Relaxed surfaces of FeGa (P4/mmm)

Miller indices refer to the conventional cell with roughly a = 2.6 Å, c = 3.8 Å. A slab's termination, or an adsorbate's site, needn't be the most stable one. Unless it was free, the lattice is the bulk crystal's, which may come from another functional.

A (101) slab (10 Fe and 10 Ga atoms), relaxed in r2SCAN:
20
Lattice="2.6132 0 0 0 9.1757 0 0 0 22.7315" pbc="T T F"
Ga 1.307 2.199 6.805
Ga 1.307 6.786 6.805
Fe 0 4.442 7.157
Fe 0 9.03 7.157
Ga 1.307 0.818 9.167
Fe 0 3.077 9.241
Ga 1.307 5.406 9.167
Fe 0 7.664 9.241
Fe 0 1.611 11.366
Ga 1.307 3.905 11.366
Fe 0 6.199 11.366
Ga 1.307 8.493 11.366
Fe 0 0.145 13.491
Fe 0 4.733 13.491
Ga 1.307 2.404 13.565
Ga 1.307 6.991 13.565
Fe 0 3.368 15.574
Fe 0 7.956 15.574
Ga 1.307 1.023 15.926
Ga 1.307 5.611 15.926

A (110) slab (12 Fe and 12 Ga atoms), relaxed in r2SCAN:
24
Lattice="3.6956 0 0 0 7.5417 0 0 0 23.3791" pbc="T T F"
Ga 0 1.885 6.856
Ga 0 5.656 6.856
Fe 1.848 0 7.186
Fe 1.848 3.771 7.186
Ga 1.848 1.885 8.898
Ga 1.848 5.656 8.898
Fe 0 0 8.951
Fe 0 3.771 8.951
Fe 1.848 0 10.786
Ga 0 1.885 10.757
Fe 1.848 3.771 10.786
Ga 0 5.656 10.757
Fe 0 0 12.593
Ga 1.848 1.885 12.622
Fe 0 3.771 12.593
Ga 1.848 5.656 12.622
Fe 1.848 0 14.428
Fe 1.848 3.771 14.428
Ga 0 1.885 14.481
Ga 0 5.656 14.481
Fe 0 0 16.194
Fe 0 3.771 16.194
Ga 1.848 1.885 16.523
Ga 1.848 5.656 16.523

A (201) slab (20 Fe and 20 Ga atoms, net moment 0.2 μB), relaxed in r2SCAN:
40
Lattice="2.6132 0 0 0 15.9632 0 0 0 26.4859" pbc="T T F"
Fe 0 3.161 7.33
Ga 1.307 0.99 7.423
Ga 1.307 9.236 7.707
Fe 0 7.111 8.445
Fe 0 14.965 8.451
Ga 1.307 4.933 8.601
Ga 1.307 12.804 8.684
Fe 0 10.694 9.495
Fe 0 2.639 9.628
Ga 1.307 0.465 10.137
Ga 1.307 8.506 10.202
Fe 0 6.245 10.764
Fe 0 14.231 10.824
Ga 1.307 4.083 11.32
Ga 1.307 12.035 11.302
Fe 0 9.844 12.007
Fe 0 1.834 12.053
Ga 1.307 7.61 12.648
Ga 1.307 15.597 12.659
Fe 0 5.415 13.243
Fe 0 13.396 13.243
Ga 1.307 3.219 13.838
Ga 1.307 11.196 13.827
Fe 0 8.996 14.433
Fe 0 0.986 14.479
Ga 1.307 6.747 15.165
Ga 1.307 14.758 15.184
Fe 0 4.585 15.722
Fe 0 12.562 15.662
Ga 1.307 2.324 16.284
Ga 1.307 10.365 16.349
Fe 0 8.191 16.858
Fe 0 0.136 16.991
Ga 1.307 13.989 17.802
Ga 1.307 5.897 17.885
Fe 0 3.718 18.041
Fe 0 11.828 18.034
Ga 1.307 1.594 18.778
Ga 1.307 9.84 19.063
Fe 0 7.668 19.156

A (100) slab (8 Fe and 8 Ga atoms), relaxed in r2SCAN:
16
Lattice="2.6132 0 0 0 7.5417 0 0 0 24.5929" pbc="T T F"
Fe 0 3.771 7.469
Ga 1.307 1.746 8.201
Ga 1.307 5.796 8.201
Fe 0 0 9.622
Fe 0 3.771 9.837
Ga 1.307 1.86 10.955
Ga 1.307 5.682 10.955
Fe 0 0 12.223
Fe 0 3.771 12.37
Ga 1.307 1.911 13.638
Ga 1.307 5.631 13.638
Fe 0 0 14.756
Fe 0 3.771 14.971
Ga 1.307 2.025 16.392
Ga 1.307 5.517 16.392
Fe 0 0 17.122
